Relaxed point defects in MgPt5Zn2 (I4/mmm)

Each is one defect in a periodic cell, named by the atoms that it adds and removes. Nearby atoms may have rearranged, and its site needn't be the most stable one. Unless it was free, the lattice is the bulk crystal's, which may come from another functional.

One interstitial B atom (BMg9Pt45Zn18), relaxed in r2SCAN with the lattice free:
73
Lattice="-6.0372 -6.0372 7.3537 6.0372 -6.0372 7.3537 -24.1487 0 14.7075" pbc="T T T"
Zn -2.015 -2.031 3.635
Pt -1.999 -4.025 5.383
Pt 2.015 -4.025 5.383
Pt -4.009 -2.015 5.383
Pt -4.014 -4.031 7.323
Mg -6.029 -2.017 7.321
Mg -10.046 -2.028 7.367
Pt -8.07 -6.045 9.259
Pt -3.988 -6.045 9.259
Pt 0.008 -6.045 9.288
Pt -10.051 -4.044 9.286
Pt -6.029 -4.004 9.259
Pt -12.066 -2.077 9.375
Zn -6.029 -6.045 10.807
Zn -4.006 -8.068 10.988
Zn 0.008 -8.028 11.05
Zn -10.081 -6.045 10.989
Zn -1.977 -6.045 10.989
Zn -12.066 -4.063 11.05
Zn -8.052 -4.023 10.988
Zn -14.098 -2.04 11.022
Pt 0.008 -10.067 12.729
Pt -6.029 -8.109 12.707
Pt -2.012 -8.053 12.737
Pt -8.093 -6.045 12.707
Pt -3.965 -6.045 12.707
Pt -14.086 -4.038 12.737
Pt -10.046 -4.038 12.737
Pt -16.096 -2.028 12.737
Pt -12.066 -6.045 12.763
B -6.029 -6.045 13.016
Pt -6.029 -10.06 14.706
Pt -2.007 -10.068 14.677
Mg -8.049 -8.065 14.721
Pt -14.088 -6.045 14.706
Pt -10.044 -6.045 14.706
Mg -20.123 -4.026 14.721
Mg -16.084 -4.026 14.721
Mg -12.066 -4.036 14.675
Pt -18.103 -2.03 14.706
Pt -18.103 -6.045 14.987
Pt -8.044 -10.082 16.64
Pt -14.067 -8.06 16.64
Pt -10.065 -8.06 16.64
Pt -12.066 -6.045 16.642
Pt -22.14 -4.03 16.64
Pt -24.141 -2.05 16.613
Pt -20.173 -6.045 16.728
Pt -16.034 -6.045 16.728
Pt -18.103 -3.976 16.728
Zn -10.044 -10.06 18.342
Zn -12.066 -8.03 18.343
Zn -24.141 -4.06 18.343
Zn -16.072 -8.077 18.376
Zn -22.158 -6.045 18.403
Zn -18.103 -6.045 18.388
Zn -14.049 -6.045 18.403
Zn -20.135 -4.014 18.376
Pt -12.066 -10.018 20.061
Pt -18.103 -8.061 20.083
Pt -14.073 -8.065 20.09
Pt -24.141 -6.045 20.117
Pt -20.119 -6.045 20.083
Pt -16.088 -6.045 20.083
Pt -20.118 -8.06 22.031
Pt -16.089 -8.06 22.031
Mg -26.15 -6.045 22.029
Mg -22.132 -6.045 22.029
Mg -18.103 -6.045 22.037
Pt -20.104 -10.068 23.994
Pt -26.156 -8.046 23.994
Pt -22.126 -8.046 23.994
Zn -22.109 -10.051 25.73
